Relaxed surfaces of AlInS3 (P61)

Miller indices refer to the conventional cell with roughly a = 6.7 Å, c = 17.9 Å. A slab's termination, or an adsorbate's site, needn't be the most stable one. Unless it was free, the lattice is the bulk crystal's, which may come from another functional.

A (0001) slab (6 Al, 6 In and 18 S atoms), relaxed in r2SCAN with the first 10 atoms held:
30
Lattice="6.777 0 0 -3.3885 5.869 0 0 0 30.1637" pbc="T T F"
S 4.437 3.694 13.16
S 1.412 5.838 13.288
In 2.256 0.001 13.495
S 1.011 2.144 13.804
Al 2.379 3.91 14.008
S -0.981 5.689 16.155
S 2.427 4.142 16.283
In 1.128 1.954 16.49
S 5.426 1.948 16.799
Al -2.197 4.016 17.003
S 0.873 1.727 7.054
S 4.328 0.017 7.285
S 4.528 3.733 7.717
In 1.976 3.747 7.766
Al 5.61 1.695 7.935
S -0.964 1.711 10.299
In -2.222 3.919 10.26
S 2.046 3.801 10.404
S 2.363 0.175 10.842
Al 1.212 5.799 10.945
S 4.232 4.067 19.293
In 5.467 1.822 19.412
S 1.305 1.872 19.568
S 0.923 5.424 19.553
Al -1.242 5.696 20.071
Al 1.146 1.945 21.944
S 5.661 1.914 22.13
In 1.271 5.521 22.085
S -1.301 5.773 22.353
S 2.161 3.538 23.058

A (11-20) slab (24 Al, 24 In and 72 S atoms), relaxed in r2SCAN:
120
Lattice="11.7381 0 0 0 17.9708 0 0 0 25.9715" pbc="T T F"
S 9.964 2.243 6.65
S 5.959 9.903 6.723
S 2.042 14.811 6.868
S 2.094 3.744 7.202
S 10.02 8.92 7.235
S 6.055 14.664 7.172
S 9.683 15.549 7.172
S 1.904 8.538 7.304
S 5.805 2.998 7.365
In 9.935 17.936 7.459
In 5.902 12.146 7.652
Al 2.02 12.876 7.777
In 1.792 6.206 7.939
Al 9.758 6.868 7.933
Al 5.814 0.94 7.951
S 0.096 11.835 8.125
In 0.003 2.744 8.228
S 7.637 6.507 8.211
S 3.893 17.874 8.209
Al 0.234 9.527 8.331
Al 7.808 15.588 8.323
In 7.639 9.287 8.365
In 3.92 15.232 8.382
Al 3.997 3.658 8.486
S 0.435 0.203 8.688
S 11.249 5.538 8.702
S 4.199 5.937 8.723
S 8.197 11.861 8.672
S 7.574 17.854 8.675
S 3.758 12.309 8.935
S 7.979 3.472 10.524
S 0.253 14.72 10.543
S 7.696 14.905 10.526
S 3.692 2.802 10.56
S 4.192 8.915 10.639
S 11.585 9.394 10.557
In 7.746 6.148 10.73
In 11.729 12.04 10.746
Al 7.922 12.648 10.715
In 3.866 0.148 10.752
Al 11.735 0.607 10.831
S 11.679 2.878 10.837
Al 4.061 6.641 10.865
S 7.835 8.802 10.861
S 3.959 15.464 10.874
S 1.957 6.434 11.628
S 5.967 11.928 11.625
S 9.811 17.739 11.621
In 5.853 3.129 11.803
Al 5.996 9.653 11.808
In 9.868 15.12 11.834
Al 1.908 15.587 11.784
Al 9.788 3.612 11.863
In 1.967 9.108 11.865
S 6.045 0.45 11.951
S 9.947 5.894 12.03
S 2.135 11.741 12.04
S 5.699 5.791 12.112
S 9.676 12.437 12.095
S 1.738 17.865 12.104
S 9.603 2.755 13.931
S 2.062 3.452 13.877
S 10.001 8.88 13.867
S 6.039 14.776 13.859
S 1.791 14.879 13.942
S 5.693 9.435 14.02
In 9.771 0.123 14.106
In 1.87 6.134 14.137
Al 1.95 12.597 14.108
Al 5.742 0.668 14.164
Al 9.831 6.602 14.188
In 5.885 12.114 14.168
S 5.771 2.942 14.346
S 9.781 15.42 14.343
S 1.927 8.753 14.351
S 7.78 6.479 15.097
Al 0.003 9.592 15.141
S 0.059 11.864 15.135
Al 7.677 15.626 15.106
S 3.903 17.787 15.11
In 0.009 3.055 15.226
In 7.872 9.133 15.219
In 3.992 15.134 15.241
Al 3.816 3.663 15.256
S 7.546 17.901 15.333
S 0.154 0.408 15.414
S 11.485 5.734 15.429
S 4.042 5.92 15.446
S 8.046 11.787 15.411
S 3.759 12.457 15.448
S 7.98 3.323 17.037
S 7.539 14.922 17.249
S 3.541 2.876 17.3
S 4.164 8.869 17.297
S 11.303 9.188 17.284
S 0.489 14.523 17.27
Al 7.741 12.643 17.485
In 4.099 0.301 17.607
Al 11.504 0.542 17.64
In 7.818 6.247 17.59
Al 3.93 6.602 17.649
In 11.735 11.73 17.744
S 11.643 2.849 17.846
S 7.845 8.889 17.763
S 4.101 15.493 17.761
Al 5.924 9.925 18.02
In 9.946 15.191 18.033
Al 1.98 15.853 18.038
Al 9.718 3.89 18.195
In 5.836 3.161 18.32
In 1.803 8.95 18.513
S 5.933 11.983 18.607
S 9.834 17.523 18.667
S 1.718 17.906 18.737
S 5.683 5.679 18.799
S 2.055 6.564 18.799
S 9.644 12.729 18.77
S 9.696 5.826 19.104
S 5.779 0.918 19.249
S 1.774 11.228 19.321

A (10-11) slab (12 Al, 12 In and 36 S atoms), relaxed in r2SCAN with the first 24 atoms held:
60
Lattice="6.777 0 0 3.3885 18.9049 0 0 0 25.3056" pbc="T T F"
Al 5.59 13.059 11.031
S 4.437 5.85 11.076
Al 2.379 6.724 11.134
S 4.35 18.572 11.125
Al 5.585 0.391 11.229
S 7.803 12.771 11.254
S 2.427 8.958 11.62
S 5.365 15.198 11.808
In 7.909 15.385 11.902
Al 4.58 9.603 11.963
S 5.762 2.504 12.085
S 4.404 11.815 12.52
S 7.758 17.97 12.557
S 7.788 5.981 12.749
S 2.362 2.529 13.671
In 7.905 8.476 13.763
S 5.426 8.767 13.866
Al 4.576 2.63 14.021
S 9.154 15.013 14.036
S 8.137 11.017 14.55
S 4.8 4.815 14.657
In 2.256 5.022 14.691
In 5.648 11.322 14.694
In 9.038 17.626 14.689
S 4.491 8.163 7.102
S 8.716 11.221 7.759
S 5.583 4.398 8.025
S 5.505 16.938 8.241
In 4.126 10.284 8.301
Al 7.58 4.52 8.837
S 4.858 12.801 8.94
In 5.448 7.101 9.044
S 1.329 6.624 9.093
In 2.47 0.191 9.212
S 4.829 0.89 9.17
In 2.364 13.131 9.196
S 2.062 2.872 9.444
S 9.093 15.688 9.667
In 4.467 3.412 10.071
S 5.776 9.412 10.131
Al 4.412 16.456 10.13
S 4.729 17.771 14.742
S 5.721 13.954 14.948
S 5.477 1.272 15.511
In 1.241 1.334 15.64
S 2.303 7.501 15.742
Al 7.674 14.71 15.712
Al 6.094 5.258 16.414
S 7.693 16.771 16.637
S 1.104 4.069 16.68
Al 2.121 11.237 16.676
S 4.411 11.26 16.877
Al 5.489 17.439 16.909
In 4.268 13.893 16.984
Al 7.555 8.12 17.243
S 8.547 13.396 17.339
S 5.691 7.029 17.586
S 2.1 0.593 17.752
S 7.884 9.987 18.228
S 4.584 15.892 18.246

A (10-10) slab (12 Al, 12 In and 36 S atoms), relaxed in r2SCAN with the first 30 atoms held:
60
Lattice="6.777 0 0 0 17.9708 0 0 0 26.4708" pbc="T T F"
S 1.011 9.425 11.091
S 5.729 17.767 11.06
S 1.36 14.772 11.24
Al 1.009 0.644 11.277
In 1.128 12.111 11.281
S 5.426 12.42 11.288
In 5.648 15.106 11.282
Al 5.585 3.639 11.382
S 0.961 2.919 11.508
S 5.762 5.914 11.539
S 2.362 6.43 13.039
S 4.369 2.791 13.055
Al 2.201 15.62 13.13
In 4.521 0.131 13.236
In 2.256 9.116 13.235
S 1.977 17.895 13.204
Al 4.576 6.634 13.341
S 4.8 8.909 13.267
S 2.408 11.777 13.415
S 4.415 15.415 13.432
S 1.015 14.899 14.932
S 5.816 11.904 14.963
Al 1.192 12.625 15.089
In 5.649 3.126 15.19
S 1.351 3.435 15.183
S 5.417 5.786 15.231
In 1.129 6.121 15.189
Al 5.768 9.629 15.194
S 5.766 0.44 15.379
S 1.048 8.781 15.411
S 5.569 6.853 7.209
S 5.577 11.738 7.373
S 1.533 8.959 7.49
Al 0.866 6.914 7.873
In 5.752 9.476 7.977
S 2.053 5.382 8.788
S 4.692 14.976 9.019
S 2.481 11.963 9.141
Al 4.678 12.803 9.177
S 4.831 3.526 9.252
S 2.15 0.421 9.351
In 4.393 6.149 9.404
In 2.504 2.754 9.541
Al 2.463 9.763 9.451
S 4.377 8.711 9.901
S 2.4 17.697 16.57
In 4.273 11.739 16.93
Al 4.314 0.778 17.02
S 4.627 9.407 17.12
In 2.384 15.134 17.066
S 1.946 12.511 17.219
S 4.296 2.977 17.33
Al 2.099 3.818 17.293
S 2.085 5.991 17.452
S 4.724 14.367 17.683
In 1.025 0.491 18.494
Al 5.911 15.899 18.598
S 5.244 17.945 18.981
S 1.2 2.753 19.098
S 1.208 15.838 19.261
